Relaxed structures: Fm-3m Ca(111) on Fm-3m ZrN(100)

5 cells of Ca(111) on 6 of ZrN(100), with [1-21] along [011]; the film is strained by −1.1% and −4.8% in the plane and +0.5% along its normal. The learned potential PET-MAD placed the film on the substrate, for up to three pairs of terminations. DFT then relaxed up to 6 Å on each side of the interface, with the rest of the substrate held and the rest of the film rigid, and the same atoms of each slab alone.

The interface (Ca20N36Zr36), relaxed in r2SCAN+rVV10:
92
Lattice="-6.4773 0 0 -3.2387 -9.716 0 0 0 38.4" pbc="T T F"
N -9.712 -9.715 7.3
N -6.473 -9.715 7.3
N -6.473 -6.476 7.3
N -3.234 -6.476 7.3
N -6.473 -3.237 7.3
N -3.234 -3.237 7.3
Zr -8.095 -8.096 7.503
Zr -4.856 -8.096 7.503
Zr -8.095 -4.857 7.503
Zr -4.856 -4.857 7.503
Zr -4.856 -1.619 7.503
Zr -1.618 -1.619 7.503
N -8.095 -8.097 9.655
N -4.856 -8.097 9.655
Zr -6.478 -6.479 9.688
Zr -3.239 -6.479 9.688
N -8.095 -4.859 9.655
N -4.856 -4.859 9.655
Zr -6.478 -3.24 9.688
Zr -3.239 -3.24 9.688
N -4.856 -1.62 9.655
N -1.617 -1.62 9.655
Zr -3.239 -0.001 9.688
Zr -0.001 -0.001 9.688
Zr -8.097 -8.097 11.964
Zr -4.858 -8.097 11.964
N -6.477 -6.477 11.964
N -3.239 -6.477 11.964
Zr -4.858 -4.858 11.964
Zr -1.619 -4.858 11.964
N -6.477 -3.239 11.964
N -3.239 -3.239 11.964
Zr -4.858 -1.619 11.964
Zr -1.619 -1.619 11.964
N -3.239 0 11.964
N 0 0 11.964
N -8.097 -8.097 14.255
N -4.858 -8.097 14.255
Zr -6.477 -6.477 14.255
Zr -3.239 -6.477 14.255
N -4.858 -4.858 14.255
N -1.619 -4.858 14.255
Zr -6.477 -3.239 14.255
Zr -3.239 -3.239 14.255
N -4.858 -1.619 14.255
N -1.619 -1.619 14.255
Zr -3.239 0 14.255
Zr 0 0 14.255
Zr -8.094 -8.096 16.53
Zr -4.856 -8.096 16.504
Zr -4.857 -4.855 16.544
Zr -1.617 -4.854 16.545
Zr -4.857 -1.623 16.546
Zr -1.618 -1.621 16.542
N -6.476 -6.473 16.555
N -3.236 -6.474 16.556
N -6.476 -3.238 16.563
N -3.237 -3.238 16.561
N -6.475 -0.002 16.557
N -3.238 -0.002 16.554
Zr -9.706 -9.703 18.744
Zr -6.482 -9.709 18.744
Zr -6.482 -6.484 18.744
Zr -3.229 -6.486 18.745
N -4.857 -8.096 18.826
Zr -6.477 -3.234 18.771
Zr -3.238 -3.24 18.77
N -8.091 -8.096 18.886
N -4.856 -4.896 18.892
N -1.617 -4.827 18.872
N -4.856 -1.647 18.872
N -1.619 -1.579 18.892
Ca -8.047 -8.093 21.45
Ca -4.855 -5.684 21.509
Ca -1.607 -4.497 21.47
Ca -4.846 -1.968 21.467
Ca -1.615 -0.774 21.513
Ca -3.798 -8.1 24.623
Ca -7.024 -6.166 24.796
Ca -3.757 -4.169 24.772
Ca -6.996 -2.316 24.771
Ca -3.786 -0.32 24.799
Ca -6.048 -8.117 27.996
Ca -2.809 -6.174 27.996
Ca -6.048 -4.231 27.996
Ca -2.809 -2.288 27.996
Ca -6.048 -0.344 27.996
Ca -8.333 -8.117 31.143
Ca -5.094 -6.173 31.143
Ca -1.855 -4.23 31.143
Ca -5.094 -2.287 31.143
Ca -1.855 -0.344 31.143

The strained slab of Fm-3m Ca(111) alone (Ca20), relaxed in r2SCAN+rVV10:
20
Lattice="-6.4773 0 0 -3.2387 -9.716 0 0 0 23.04" pbc="T T F"
Ca -7.953 -8.088 6.771
Ca -4.71 -6.145 6.762
Ca -1.468 -4.2 6.768
Ca -4.706 -2.26 6.768
Ca -1.471 -0.315 6.763
Ca -3.751 -8.089 9.921
Ca -6.988 -6.146 9.922
Ca -3.752 -4.204 9.919
Ca -6.99 -2.258 9.919
Ca -3.75 -0.316 9.922
Ca -6.013 -8.096 13.131
Ca -2.774 -6.153 13.131
Ca -6.013 -4.21 13.131
Ca -2.774 -2.267 13.131
Ca -6.013 -0.324 13.131
Ca -8.298 -8.096 16.278
Ca -5.059 -6.153 16.278
Ca -1.82 -4.21 16.278
Ca -5.059 -2.266 16.278
Ca -1.82 -0.323 16.278
